Relaxed structures from a DFT study of an ordered monolayer of the phosphonic acid C11H25O4P (R-PO(OH)2 → RPO3H* + H*, R = 11-hydroxyundecyl, H* on a surface anion) on bare anatase TiO2(101)

They can include metastable forms, forms that only their symmetry keeps from distorting, and reference structures, such as a clean host or a free molecule. Many lattices were held, and may come from another functional. Learned potentials proposed many of the starting structures, and made any amorphous part.

A slab (22 C, 50 H, 40 O, 2 P and 16 Ti atoms), relaxed in rev-vdW-DF2 with the first 12 atoms held:
130
Lattice="1.8875 5.1237 0 -7.5501 0 0 0 0 48" pbc="T T F"
O -3.777 1.525 1
O -0.002 1.525 1
O -5.664 3.627 1.66
O -1.889 3.627 1.66
Ti -3.776 3.12 1.879
Ti -0.001 3.12 1.879
Ti -3.777 0.345 2.408
Ti -0.002 0.345 2.408
O -3.777 5.083 2.402
O -0.002 5.083 2.402
O -3.776 2.171 3.378
O -0.001 2.171 3.378
O -5.667 5.034 4.48
O -1.889 5.034 4.48
Ti -0.002 1.647 5.325
Ti -3.78 1.658 5.319
O -5.666 2.071 5.393
O -1.89 2.07 5.395
O -3.778 3.566 5.977
O -0.004 3.567 5.989
Ti -5.667 3.935 6.077
Ti -1.889 3.933 6.065
O -3.782 0.634 6.887
O 0.001 0.631 6.889
O -5.658 3.551 8.042
O -1.906 3.554 8.041
Ti -3.783 0.246 8.808
Ti -0.003 0.225 8.832
O -5.666 0.624 8.944
O -1.894 0.638 8.917
O -0.007 2.11 9.524
O -3.78 2.108 9.56
Ti -1.888 2.485 9.643
Ti -5.673 2.492 9.67
O -5.693 4.318 10.422
O -1.855 4.317 10.409
O -5.71 2.124 11.595
O -1.868 2.138 11.616
Ti -1.9 4.042 12.318
Ti -5.647 3.957 12.387
O -3.782 4.373 12.416
O 0.006 4.385 12.512
O -3.775 0.74 13.037
O -0.006 0.691 13.237
Ti -1.887 1.126 13.206
Ti -5.674 1.151 13.257
O -5.628 2.885 13.948
O -1.893 2.938 13.952
H -1.435 3.16 14.843
O -5.475 0.378 15.103
H -5.632 3.739 15.203
O -2.119 0.668 15.258
H -3.367 1.56 16.035
O -5.814 4.325 16.033
O -0.61 3.405 16.129
P 0.231 4.694 16.244
P -5.373 0.872 16.537
O -4.119 1.845 16.644
H 0.347 2.319 16.566
O -6.582 1.67 17.094
H -4.099 3.947 17.477
H -2.354 4.129 17.472
C -3.293 4.656 17.712
C -1.7 0.186 17.944
H -0.918 0.957 18.028
H -2.668 0.68 18.114
H -6.166 3.685 18.741
H -0.348 3.39 18.786
C 0.416 4.173 18.947
C -3.358 5.062 19.192
H -6.186 0.485 19.386
H -4.426 0.637 19.449
H -4.11 3.136 19.815
H -2.353 3.271 19.884
C -3.288 3.825 20.094
C 0.371 4.599 20.415
H -2.458 0.019 20.626
H -0.695 0.185 20.633
H -0.337 2.667 21.053
H -6.132 2.835 21.094
C 0.476 3.372 21.322
C -3.371 4.13 21.59
H -4.307 4.683 21.806
H -2.544 4.809 21.879
H -4.145 2.191 22.153
H -2.385 2.309 22.217
C -3.315 2.864 22.448
C 0.407 3.651 22.821
H -0.524 4.202 23.056
H 1.24 4.318 23.119
H -0.383 1.708 23.337
H -6.171 1.801 23.376
C 0.46 2.361 23.64
C -3.388 3.116 23.956
H -4.307 3.687 24.192
H -2.543 3.762 24.264
H -4.229 1.192 24.474
H -2.464 1.24 24.51
C -3.368 1.823 24.773
C 0.413 2.569 25.152
H -0.496 3.144 25.416
H -6.28 3.195 25.468
H -6.247 0.654 25.634
H -0.462 0.654 25.642
C 0.422 1.254 25.933
C -3.401 2.034 26.288
H -2.509 2.612 26.598
H -4.276 2.655 26.56
H -2.628 0.061 26.702
H -4.387 0.183 26.825
C -3.446 0.715 27.064
C 0.423 1.445 27.45
H -0.419 2.109 27.724
H -6.211 1.981 27.762
H -4.567 4.557 27.938
H 1.228 4.761 27.95
C -7.261 0.135 28.226
C -3.309 0.872 28.581
H -0.836 3.921 28.745
H -2.34 1.346 28.815
H -4.094 1.543 28.978
H -2.505 4.234 29.285
C -1.476 4.64 29.282
C -7.234 0.329 29.741
H -0.385 1.135 30.034
H -6.229 0.66 30.062
O -5.652 4.244 30.443
O -0.946 4.653 30.622
H 0.938 4.268 30.654
H -3.384 0.102 31.188

A slab (22 C, 50 H, 40 O, 2 P and 16 Ti atoms), relaxed in rev-vdW-DF2 with the first 12 atoms held:
130
Lattice="1.8875 5.1237 0 -7.5501 0 0 0 0 48" pbc="T T F"
O -3.777 1.525 1
O -0.002 1.525 1
O -5.664 3.627 1.66
O -1.889 3.627 1.66
Ti -3.776 3.12 1.879
Ti -0.001 3.12 1.879
Ti -3.777 0.345 2.408
Ti -0.002 0.345 2.408
O -3.777 5.083 2.402
O -0.002 5.083 2.402
O -3.776 2.171 3.378
O -0.001 2.171 3.378
O -5.666 5.036 4.485
O -1.889 5.036 4.483
Ti -0.001 1.648 5.327
Ti -3.78 1.662 5.322
O -5.665 2.074 5.395
O -1.89 2.075 5.395
O -3.777 3.568 5.983
O -0.002 3.57 5.993
Ti -5.666 3.938 6.085
Ti -1.888 3.936 6.067
O -3.78 0.638 6.89
O 0.002 0.637 6.893
O -5.655 3.557 8.048
O -1.903 3.559 8.047
Ti 0 0.228 8.838
Ti -3.779 0.255 8.812
O -5.662 0.632 8.947
O -1.89 0.644 8.922
O -0.003 2.117 9.533
O -3.776 2.113 9.567
Ti -1.883 2.496 9.645
Ti -5.67 2.496 9.681
O -5.687 4.325 10.427
O -1.851 4.324 10.414
O -5.703 2.133 11.601
O -1.862 2.147 11.624
Ti -1.892 4.053 12.323
Ti -5.639 3.967 12.393
O -3.775 4.385 12.421
O 0.014 4.395 12.515
O -3.766 0.75 13.044
O 0.001 0.703 13.246
Ti -1.88 1.139 13.21
Ti -5.667 1.16 13.266
O -5.618 2.896 13.952
O -1.884 2.95 13.959
H -1.424 3.172 14.848
O -5.467 0.391 15.107
H -5.621 3.75 15.209
O -2.11 0.678 15.269
H -3.351 1.561 16.043
O -5.803 4.335 16.039
O -0.597 3.413 16.136
P 0.242 4.704 16.252
P -5.361 0.88 16.543
O -4.106 1.851 16.649
H 0.359 2.329 16.574
O -6.568 1.68 17.102
H -4.084 3.949 17.474
H -2.339 4.135 17.467
C -3.279 4.659 17.712
C -1.685 0.192 17.954
H -0.902 0.962 18.037
H -2.652 0.687 18.129
H -6.147 3.689 18.74
H -0.328 3.392 18.787
C 0.434 4.175 18.951
C -3.343 5.058 19.193
H -6.172 0.478 19.391
H -4.413 0.634 19.451
H -4.087 3.126 19.806
H -2.33 3.267 19.875
C -3.268 3.817 20.088
C 0.391 4.59 20.422
H -2.438 0.007 20.638
H -0.676 0.177 20.645
H -0.311 2.652 21.045
H -6.107 2.824 21.087
C 0.5 3.357 21.319
C -3.351 4.113 21.586
H -4.289 4.66 21.804
H -2.528 4.794 21.878
H -4.116 2.167 22.136
H -2.357 2.293 22.203
C -3.29 2.842 22.437
C 0.43 3.624 22.82
H -0.504 4.169 23.059
H 1.26 4.293 23.123
H -0.348 1.673 23.321
H -6.137 1.777 23.367
C 0.489 2.329 23.631
C -3.367 3.085 23.945
H -4.29 3.648 24.183
H -2.526 3.735 24.259
H -4.194 1.152 24.449
H -2.429 1.213 24.491
C -3.339 1.787 24.755
C 0.436 2.527 25.144
H -0.479 3.093 25.407
H -6.263 3.158 25.466
H -6.21 0.618 25.619
H -0.426 0.603 25.62
C -7.097 1.209 25.918
C -3.38 1.991 26.271
H -4.261 2.601 26.542
H -2.494 2.576 26.586
H -2.589 0.025 26.677
H -4.348 0.127 26.794
C -3.414 0.668 27.039
C 0.447 1.39 27.436
H -0.401 2.046 27.711
H -6.192 1.932 27.754
H -4.531 4.504 27.913
H 1.263 4.698 27.926
C -7.229 0.075 28.204
C -3.284 0.818 28.558
H -0.791 3.873 28.713
H -2.32 1.301 28.799
H -4.077 1.48 28.955
H -2.466 4.166 29.245
C -1.441 4.582 29.25
C -7.203 0.261 29.721
H -6.198 0.589 30.044
H -0.355 1.066 30.016
O -5.624 4.174 30.417
H 0.966 4.201 30.631
O -0.918 4.591 30.594
H -3.36 0.04 31.157

A slab (22 C, 50 H, 40 O, 2 P and 16 Ti atoms), relaxed in rev-vdW-DF2 with the first 12 atoms held:
130
Lattice="1.8875 5.1237 0 -7.5501 0 0 0 0 48" pbc="T T F"
O -3.777 1.525 1
O -0.002 1.525 1
O -5.664 3.627 1.66
O -1.889 3.627 1.66
Ti -3.776 3.12 1.879
Ti -0.001 3.12 1.879
Ti -3.777 0.345 2.408
Ti -0.002 0.345 2.408
O -3.777 5.083 2.402
O -0.002 5.083 2.402
O -3.776 2.171 3.378
O -0.001 2.171 3.378
O -5.666 5.035 4.482
O -1.889 5.035 4.481
Ti -0.001 1.649 5.326
Ti -3.779 1.658 5.32
O -5.665 2.072 5.394
O -1.889 2.072 5.395
O -3.777 3.568 5.979
O -0.002 3.568 5.991
Ti -5.665 3.936 6.081
Ti -1.888 3.934 6.07
O -3.78 0.636 6.889
O 0.003 0.634 6.891
O -5.656 3.554 8.044
O -1.905 3.558 8.044
Ti 0 0.227 8.833
Ti -3.781 0.25 8.812
O -5.663 0.627 8.947
O -1.891 0.642 8.92
O -0.004 2.115 9.527
O -3.777 2.112 9.562
Ti -1.885 2.489 9.648
Ti -5.671 2.495 9.676
O -5.69 4.322 10.425
O -1.85 4.321 10.412
O -5.707 2.13 11.598
O -1.864 2.143 11.62
Ti -1.894 4.047 12.321
Ti -5.641 3.963 12.389
O -3.777 4.381 12.417
O 0.011 4.39 12.518
O -3.769 0.746 13.041
O -0.001 0.698 13.241
Ti -1.883 1.132 13.212
Ti -5.668 1.156 13.261
O -5.619 2.892 13.95
O -1.888 2.946 13.956
H -1.427 3.169 14.845
O -5.468 0.386 15.106
H -5.626 3.745 15.205
O -2.112 0.676 15.264
H -3.361 1.566 16.043
O -5.808 4.332 16.034
O -0.603 3.412 16.128
P 0.237 4.7 16.247
P -5.368 0.875 16.542
H 0.354 2.322 16.569
O -4.114 1.848 16.652
O -6.577 1.673 17.098
H -4.093 3.947 17.469
H -2.348 4.13 17.465
C -3.288 4.654 17.709
C -1.692 0.185 17.95
H -0.91 0.955 18.037
H -2.66 0.679 18.124
H -6.158 3.678 18.734
H -0.339 3.384 18.778
C 0.424 4.165 18.945
C -3.354 5.048 19.192
H -6.182 0.468 19.391
H -4.422 0.62 19.456
H -4.109 3.117 19.797
H -2.351 3.246 19.861
C -3.284 3.801 20.08
C 0.38 4.577 20.416
H -0.684 0.159 20.642
H -0.56 5.12 20.633
H -0.336 2.644 21.042
H -6.131 2.8 21.073
C 0.483 3.341 21.311
C -3.36 4.091 21.58
H -4.292 4.647 21.803
H -2.528 4.762 21.873
H -4.151 2.156 22.134
H -2.389 2.253 22.181
C -3.311 2.817 22.426
C 0.425 3.609 22.813
H -0.496 4.173 23.056
H 1.27 4.26 23.112
H -6.187 1.735 23.348
H -0.401 1.68 23.326
C 0.459 2.313 23.624
C -3.366 3.059 23.936
H -4.272 3.647 24.182
H -2.505 3.685 24.241
H -4.244 1.15 24.451
H -2.478 1.16 24.471
C -3.367 1.761 24.745
C 0.433 2.513 25.137
H -6.241 3.115 25.448
H -0.458 3.112 25.412
H -6.276 0.573 25.6
H -0.49 0.621 25.627
C 0.413 1.195 25.912
C -3.382 1.967 26.261
H -4.24 2.607 26.542
H -2.474 2.524 26.563
H -0.759 5.103 26.667
H -4.402 0.134 26.798
C -3.45 0.649 27.034
C 0.434 1.376 27.43
H -6.185 1.892 27.735
H -0.391 2.054 27.719
H -4.583 4.476 27.903
H 1.215 4.705 27.923
C -7.266 0.063 28.198
C -3.303 0.801 28.551
H -0.853 3.844 28.708
H -2.328 1.265 28.78
H -4.079 1.481 28.952
C -1.481 4.569 29.25
H -2.515 4.174 29.259
C -7.229 0.246 29.715
H -6.221 0.568 30.032
H -0.375 1.054 30.017
O -5.65 4.158 30.411
H 0.938 4.181 30.615
O -0.942 4.574 30.587
H -3.365 0.036 31.153

A slab (22 C, 50 H, 56 O, 2 P and 24 Ti atoms), relaxed in rev-vdW-DF2 with the first 18 atoms held:
154
Lattice="-9.4376 5.1237 0 -1.8875 -5.1237 0 0 0 48" pbc="T T F"
O -1.889 -3.598 1
O -7.552 1.525 1
O -3.777 1.525 1
O -7.552 -1.496 1.66
O -3.777 -1.496 1.66
O -9.44 3.627 1.66
Ti -5.664 -2.004 1.878
Ti -1.889 -2.004 1.878
Ti -7.551 3.12 1.878
Ti -1.89 -4.779 2.408
O -9.439 -0.04 2.402
O -5.664 -0.04 2.402
O -1.889 -0.04 2.402
Ti -7.552 0.345 2.408
Ti -3.777 0.345 2.408
O -5.664 -2.953 3.378
O -1.889 -2.953 3.378
O -7.552 2.171 3.378
O -7.553 -0.09 4.481
O -3.774 -0.09 4.478
O -9.436 5.032 4.491
Ti -1.882 -3.487 5.332
Ti -7.557 1.658 5.321
Ti -3.777 1.657 5.314
O -3.774 -3.054 5.392
O -9.439 2.072 5.398
O -5.665 2.07 5.396
O -5.664 -1.559 5.981
O -1.886 -1.558 5.993
O -7.552 3.563 5.994
Ti -7.552 -1.19 6.072
Ti -3.77 -1.2 6.066
Ti -9.442 3.935 6.103
O -1.885 -4.492 6.902
O -7.564 0.637 6.886
O -3.773 0.635 6.882
O -7.543 -1.559 8.046
O -3.778 -1.573 8.036
O -9.436 3.551 8.069
Ti -7.565 0.262 8.811
Ti -3.779 0.255 8.789
Ti -1.878 -4.921 8.855
O -1.891 0.631 8.931
O -5.664 0.66 8.911
O -9.441 0.62 8.969
O -1.882 -3.013 9.536
O -7.562 2.123 9.545
O -5.658 -3.022 9.584
Ti -3.759 -2.649 9.647
Ti -9.448 2.493 9.739
Ti -5.662 2.497 9.652
O -7.532 -0.776 10.412
O -3.8 -0.804 10.381
O -9.472 4.314 10.457
O -3.658 -2.951 11.621
O -5.74 2.175 11.589
O -9.462 2.13 11.674
Ti -7.623 -1.07 12.315
Ti -3.797 -1.072 12.262
O -9.473 -0.7 12.443
O -5.679 -0.757 12.464
O -1.887 -0.735 12.514
Ti -9.439 3.946 12.454
O -3.784 0.811 12.779
Ti -3.78 -4.012 13.218
O -7.541 0.7 13.19
Ti -5.653 1.108 13.164
O -1.922 -4.406 13.321
Ti -9.457 1.167 13.41
O -5.726 2.91 13.91
O -3.848 -2.136 13.963
O -9.406 2.913 14.034
H -4.48 -1.945 14.69
H -5.953 3.197 14.875
O -5.123 0.547 15.065
O -2.512 0.655 15.074
O -9.324 0.394 15.185
H -9.096 3.437 15.571
P -3.83 0.854 15.842
O -5.712 -2.733 16.293
O -8.109 -1.557 16.297
H -6.609 -2.285 16.406
P -9.277 -0.576 16.382
O -8.783 3.794 16.471
H -3.86 -1.232 16.907
C -3.747 -0.205 17.295
H -7.297 1.34 17.271
H -1.597 0.087 17.383
H -9.824 1.284 17.726
H -4.638 -0.004 17.918
C -9.166 0.411 17.88
C -2.436 -0.055 18.088
C -7.73 0.867 18.17
H -7.108 -0.02 18.392
H -2.229 -1.01 18.602
H -4.749 -3.127 18.674
H -9.58 -0.171 18.722
H -5.746 2.688 18.805
H -2.306 -3.416 18.854
C -2.455 1.072 19.124
H -8.261 2.747 19.083
C -7.666 1.85 19.34
C -2.949 -3.772 19.682
C -6.237 2.258 19.699
H -3.145 0.802 19.948
H -2.491 -4.72 20.031
H -5.657 1.352 19.964
H -8.156 1.404 20.228
H -6.098 -1.074 20.344
H -0.913 -2.051 20.411
H -3.423 -1.819 20.492
H -8.615 -0.954 20.596
C -2.917 -2.751 20.816
C -6.159 3.255 20.857
C -6.617 -1.483 21.235
C -1.496 -2.428 21.275
H -6.055 -2.395 21.514
H -10.43 1.76 21.588
H -3.507 -3.13 21.673
H -6.669 2.83 21.744
H -4.583 0.295 21.885
H -8.879 4.427 21.946
H -1.938 -0.477 22.095
H -7.095 0.447 22.094
C -1.428 -1.408 22.41
C -6.544 -0.471 22.379
C -5.114 -0.103 22.773
C -9.431 4.039 22.825
H -4.564 -1.016 23.069
H -8.906 3.11 23.123
H -1.999 -1.781 23.283
H -7.076 -0.876 23.261
H -3.067 1.65 23.346
H -9.261 0.676 23.407
H -5.582 1.836 23.623
H -2.323 -4.269 23.676
C -5.029 0.921 23.908
C -9.33 5.057 23.961
C -9.768 0.277 24.304
C -3.581 1.274 24.251
H -9.22 -0.638 24.593
H -3.051 0.353 24.561
H -5.545 0.527 24.804
H -0.411 -0.467 24.857
H -5.874 -1.88 25.071
H -10.222 2.214 25.153
C -5.336 -2.801 25.345
C -9.647 1.303 25.415
O -3.967 -2.389 25.554
O -8.252 1.619 25.578
H -3.448 -3.19 25.756
H -3.886 1.95 26.292
H -8.155 2.254 26.31
H -10.065 0.898 26.359

A slab (22 C, 50 H, 56 O, 2 P and 24 Ti atoms), relaxed in rev-vdW-DF2 with the first 18 atoms held:
154
Lattice="-9.4376 5.1237 0 -1.8875 -5.1237 0 0 0 48" pbc="T T F"
O -1.889 -3.598 1
O -7.552 1.525 1
O -3.777 1.525 1
O -7.552 -1.496 1.66
O -3.777 -1.496 1.66
O -9.44 3.627 1.66
Ti -5.664 -2.004 1.878
Ti -1.889 -2.004 1.878
Ti -7.551 3.12 1.878
Ti -1.89 -4.779 2.408
O -9.439 -0.04 2.402
O -5.664 -0.04 2.402
O -1.889 -0.04 2.402
Ti -7.552 0.345 2.408
Ti -3.777 0.345 2.408
O -5.664 -2.953 3.378
O -1.889 -2.953 3.378
O -7.552 2.171 3.378
O -7.552 -0.091 4.475
O -3.776 -0.093 4.482
O -9.441 5.032 4.483
Ti -1.889 -3.475 5.322
Ti -7.553 1.645 5.322
Ti -3.776 1.65 5.321
O -3.776 -3.056 5.393
O -9.442 2.066 5.396
O -5.663 2.064 5.393
O -5.663 -1.562 5.984
O -1.889 -1.563 5.989
O -7.555 3.563 5.977
Ti -7.555 -1.198 6.069
Ti -3.777 -1.194 6.074
Ti -9.44 3.929 6.074
O -1.893 -4.493 6.891
O -7.556 0.628 6.883
O -3.767 0.627 6.888
O -7.559 -1.584 8.019
O -3.773 -1.576 8.054
O -9.438 3.553 8.051
Ti -1.89 -4.891 8.818
Ti -7.552 0.215 8.816
Ti -3.774 0.23 8.812
O -9.443 0.631 8.931
O -5.663 0.608 8.919
O -1.885 0.628 8.944
O -5.659 -3.016 9.516
O -7.554 2.093 9.543
O -1.893 -3.017 9.557
Ti -5.666 2.469 9.645
Ti -3.777 -2.641 9.676
Ti -9.436 2.478 9.666
O -7.56 -0.837 10.384
O -3.757 -0.798 10.43
O -9.439 4.327 10.429
O -3.818 -2.979 11.645
O -9.464 2.15 11.605
O -5.619 2.101 11.566
Ti -7.519 -1.204 12.328
Ti -3.804 -1.1 12.341
Ti -9.446 4.003 12.338
O -9.443 -0.804 12.478
O -5.652 -0.808 12.471
O -1.887 -0.695 12.459
O -7.551 0.747 12.808
O -1.854 -4.448 13.21
O -3.811 0.7 13.222
Ti -9.37 1.057 13.184
Ti -3.778 -4.019 13.263
Ti -5.7 1.156 13.27
O -5.65 2.885 13.919
O -3.648 -2.181 13.983
O -9.521 2.871 13.965
H -3.039 -2.02 14.777
H -10.15 3.007 14.761
O -8.919 0.499 15.1
O -6.305 0.526 15.076
O -1.876 0.625 15.151
H -7.535 -1.844 15.481
O -1.806 -1.818 15.871
P -7.595 0.237 15.873
H -10.751 0.085 16.15
O -7.573 -1.281 16.334
P -1.6 -0.364 16.288
O -0.111 -0.135 16.828
H -7.197 2.22 17.012
H -4.414 -2.909 17.25
H -3.699 -0.105 17.234
C -7.545 1.231 17.361
H -9.672 1.643 17.455
C -2.687 0.083 17.643
H -6.734 0.822 17.991
C -4.455 -3.587 18.122
C -8.847 1.403 18.147
H -4.678 1.87 18.416
H -2.541 -0.631 18.471
H -8.42 3.461 18.569
H -3.502 -3.459 18.667
H -9.122 0.466 18.665
H -5.383 -1.061 18.821
C -3.749 1.923 19.016
C -8.708 2.558 19.139
H -1.406 -2.26 19.219
C -5.522 -1.806 19.628
H -7.639 -1.403 19.815
H -3.857 1.178 19.829
H -7.879 2.358 19.844
H -0.297 -0.118 19.881
C -9.985 2.863 19.919
H -4.611 -1.754 20.258
C -6.743 -1.426 20.468
H -6.4 0.714 20.454
C -0.465 -0.912 20.636
H -10.193 2.057 20.648
H -2.596 -0.577 20.831
H -6.931 -2.223 21.215
C -6.602 -0.087 21.192
H -9.006 4.222 21.286
H -3.295 -3.547 21.391
H -8.718 0.343 21.36
C -1.693 -0.565 21.474
H -5.712 -0.121 21.85
C -7.832 0.288 22.022
H -7.463 2.418 22.053
H -1.857 -1.352 22.235
C -1.578 0.797 22.16
H -3.705 1.155 22.34
H -8.047 -0.528 22.74
H -2.573 -4.318 22.815
C -7.677 1.609 22.778
H -4.356 -1.825 22.884
C -2.806 1.168 22.989
H -9.793 2.032 22.963
H -6.791 1.553 23.439
H -8.54 4.135 23.547
C -8.899 1.997 23.613
C -4.575 -2.586 23.657
H -6.699 -2.185 23.74
H -2.975 0.395 23.763
H -3.702 -2.594 24.338
H -5.449 -0.05 24.257
C -8.719 3.35 24.305
C -5.831 -2.175 24.429
H -9.11 1.219 24.371
H -1.408 -1.435 24.528
C -5.707 -0.787 25.045
H -7.827 3.321 24.959
C -9.921 3.76 25.136
H -7.64 -0.407 25.162
H -4.168 2.216 25.226
O -0.278 -0.003 25.571
H -4.89 -0.769 25.786
O -6.873 -0.37 25.765
H -10.035 3.083 26.004
H -0.922 0.201 26.272

A slab (22 C, 50 H, 56 O, 2 P and 24 Ti atoms), relaxed in rev-vdW-DF2 with the first 18 atoms held:
154
Lattice="-5.6626 -5.1237 0 5.6626 -5.1237 0 0 0 48" pbc="T T F"
O -0.002 -8.722 1
O -1.889 -3.598 1
O 1.886 -3.598 1
O -1.889 -6.62 1.66
O 1.886 -6.62 1.66
O -0.002 -1.496 1.66
Ti -0.001 -7.128 1.879
Ti -1.889 -2.004 1.879
Ti 1.886 -2.004 1.879
Ti -0.002 -9.903 2.408
O -3.777 -5.164 2.402
O -0.002 -5.164 2.402
O 3.773 -5.164 2.402
Ti -1.89 -4.779 2.408
Ti 1.885 -4.779 2.408
O -0.001 -8.077 3.378
O -1.889 -2.953 3.378
O 1.886 -2.953 3.378
O -1.892 -5.212 4.481
O 1.885 -5.21 4.485
O -0.003 -0.088 4.481
Ti -0.003 -8.583 5.32
Ti -1.89 -3.467 5.319
Ti 1.884 -3.476 5.326
O -1.891 -8.172 5.39
O 1.886 -8.174 5.398
O -0.003 -3.045 5.389
O -3.778 -6.677 5.992
O -0.004 -6.681 5.984
O 3.774 -6.68 5.992
Ti -1.894 -6.313 6.074
Ti 1.887 -6.312 6.09
Ti -0.001 -1.185 6.068
O -0.011 -9.608 6.885
O -1.875 -4.488 6.884
O 1.884 -4.481 6.895
O 1.877 -6.685 8.039
O -1.896 -6.688 8.05
O 0.004 -1.557 8.055
Ti 0.001 -9.983 8.807
Ti -1.892 -4.872 8.808
Ti 1.885 -4.895 8.836
O -3.777 -4.49 8.915
O 0.004 -4.474 8.949
O 3.769 -4.465 8.932
O 0.001 -8.126 9.544
O -1.89 -3.001 9.517
O 1.88 -3.008 9.604
Ti 1.889 -7.757 9.686
Ti -1.894 -7.747 9.674
Ti -0.004 -2.616 9.66
O 1.912 -5.951 10.405
O -1.889 -5.896 10.415
O -0.006 -0.762 10.425
O -1.83 -8.061 11.626
O 1.91 -8.143 11.616
O -0.114 -2.917 11.628
Ti -1.906 -6.189 12.328
Ti 0.032 -1.042 12.328
Ti 1.906 -6.31 12.373
O -3.772 -5.837 12.433
O 0.006 -5.836 12.419
O 3.782 -5.854 12.508
O 1.887 -4.324 12.81
Ti 0.037 -4.027 13.147
O -0.017 -9.536 13.248
Ti 3.725 -3.997 13.222
O -1.863 -4.431 13.28
Ti -3.787 -3.91 13.379
O -1.819 -7.301 13.937
O 1.87 -7.312 13.953
O 0.065 -2.196 13.971
H 0.416 -1.924 14.842
H -1.883 -6.94 14.892
O 0.508 -4.621 15.077
O 3.128 -4.459 15.089
O -3.8 -4.712 15.224
P 1.814 -4.398 15.888
H -0.858 -4.141 15.947
O -2.193 -6.394 16.294
P -2.828 -4.996 16.379
O -1.686 -3.899 16.467
H 2.454 -2.325 16.506
O 1.641 -2.98 16.565
H 2.245 -6.556 16.701
C 1.94 -5.617 17.199
H 0.94 -5.777 17.639
H 3.83 -4.689 17.758
C -3.724 -4.835 17.934
H -4.298 -3.892 17.878
H -4.462 -5.659 17.954
C 2.972 -5.178 18.257
H -1.667 -1.937 18.388
H -1.555 -6.517 18.576
H 2.518 -4.414 18.914
C 3.499 -6.353 19.078
H -2.078 -4.034 19.066
C -2.817 -4.844 19.174
H 2.651 -6.904 19.531
C -2.068 -6.147 19.481
H -2.784 -6.938 19.777
H 5.222 -5.227 19.755
H -3.438 -4.578 20.049
H 0.103 -2.539 19.97
H 0.264 -7.587 20.126
C 4.484 -5.939 20.175
H -0.333 -5.129 20.254
C -1.039 -5.916 20.589
C -0.437 -2.008 20.781
C -0.24 -7.147 21.01
H 3.948 -5.384 20.97
H -1.17 -2.735 21.181
H -0.926 -7.929 21.391
H -4.408 -5.99 21.505
H -1.548 -5.497 21.48
H 1.89 -3.306 21.553
H 1.501 -6.049 21.68
H -3.536 -3.358 21.77
C 0.555 -1.636 21.882
C 0.798 -6.805 22.082
C 1.355 -2.832 22.401
C 1.587 -8.001 22.608
H 0.011 -1.163 22.724
H 0.659 -3.603 22.785
H 0.281 -6.311 22.929
H 0.887 -8.767 22.994
H -2.616 -6.808 23.104
H 3.7 -4.129 23.125
H 3.293 -6.865 23.299
H -1.786 -4.203 23.337
C 2.363 -2.465 23.491
C 2.597 -7.63 23.695
C 3.184 -3.657 23.986
C -2.264 -3.705 24.204
H 2.505 -4.419 24.407
H 1.834 -2.012 24.351
H 2.073 -7.139 24.541
H -0.136 -10.067 24.628
H -0.776 -7.61 24.633
H -2.95 -4.452 24.647
H 0.052 -5.042 24.744
H -0.501 -2.576 24.78
C -1.447 -8.391 25.046
C -1.179 -3.33 25.217
C -0.602 -9.57 25.507
C -0.354 -4.54 25.64
H -1.958 -7.947 25.919
H 4.431 -5.196 26.013
H 0.885 -8.431 26.12
H -1.64 -2.864 26.11
H -0.99 -5.276 26.169
O 0.801 -4.206 26.425
O 0.406 -9.209 26.463
H 0.504 -3.817 27.269

A slab (11 C, 25 H, 36 O, 1 P and 16 Ti atoms), relaxed in rev-vdW-DF2 with the first 12 atoms held:
89
Lattice="1.8875 5.1237 0 -7.5501 0 0 0 0 48" pbc="T T F"
O -3.777 1.525 1
O -0.002 1.525 1
O -5.664 3.627 1.66
O -1.889 3.627 1.66
Ti -3.776 3.12 1.878
Ti -0.001 3.12 1.878
Ti -3.777 0.345 2.408
Ti -0.002 0.345 2.408
O -3.777 5.083 2.402
O -0.002 5.083 2.402
O -3.776 2.171 3.378
O -0.001 2.171 3.378
O -5.668 5.034 4.484
O -1.887 5.037 4.48
Ti 0 1.649 5.333
Ti -3.783 1.66 5.311
O -5.665 2.071 5.398
O -1.891 2.077 5.39
O -3.78 3.571 5.975
O -0.001 3.565 6.001
Ti -5.666 3.944 6.082
Ti -1.89 3.926 6.072
O -3.775 0.644 6.884
O -0.009 0.632 6.892
O -1.917 3.559 8.033
O -5.638 3.561 8.059
Ti -3.794 0.265 8.784
Ti 0.006 0.23 8.857
O -1.896 0.635 8.934
O -5.664 0.651 8.936
O -0.001 2.133 9.488
O -3.781 2.103 9.613
Ti -1.88 2.478 9.647
Ti -5.67 2.524 9.684
O -5.666 4.334 10.448
O -1.91 4.323 10.376
O -5.815 2.148 11.63
O -1.743 2.179 11.61
Ti -1.922 4.096 12.248
Ti -5.68 3.938 12.477
O -3.807 4.367 12.456
O -0.002 4.414 12.496
O -3.788 0.833 12.781
Ti -5.705 1.145 13.246
Ti -1.91 1.129 13.192
O -0.018 0.684 13.36
O -1.944 3.006 13.924
O -5.609 2.864 14.007
H -2.529 3.272 14.665
O -5.059 0.374 15.049
O -2.476 0.7 15.074
H -4.709 2.812 15.445
P -3.817 0.881 15.811
O -4.046 2.439 16.118
H -1.264 3.271 16.36
H 0.108 4.113 17.061
C -0.948 3.848 17.245
C -3.668 0.012 17.375
H -0.572 1.114 17.449
H -2.81 4.911 17.703
H -3.224 0.702 18.114
H -6.743 1.907 18.217
C -0.263 1.661 18.361
C -1.068 2.956 18.478
H -2.138 2.712 18.636
H -5.536 4.026 18.625
H -0.744 3.512 19.378
H -4.197 4.862 19.417
C -5.267 4.6 19.534
C -0.425 0.764 19.589
H -1.495 0.504 19.711
H -4.899 1.874 19.769
H -0.145 1.333 20.498
H -3.535 2.703 20.514
C -4.599 2.432 20.678
C -5.428 3.713 20.77
H -2.334 4.841 20.779
H 1.056 3.454 20.916
H -2.821 0.475 21.556
C -3.888 0.226 21.705
H -5.136 4.282 21.673
C -4.707 1.506 21.891
H -1.794 2.693 21.87
H -5.77 1.251 22.063
O -1.371 3.153 22.62
H -4.37 2.037 22.801
C -2.103 4.368 22.865
H -3.165 4.144 23.087
H -1.658 4.797 23.776
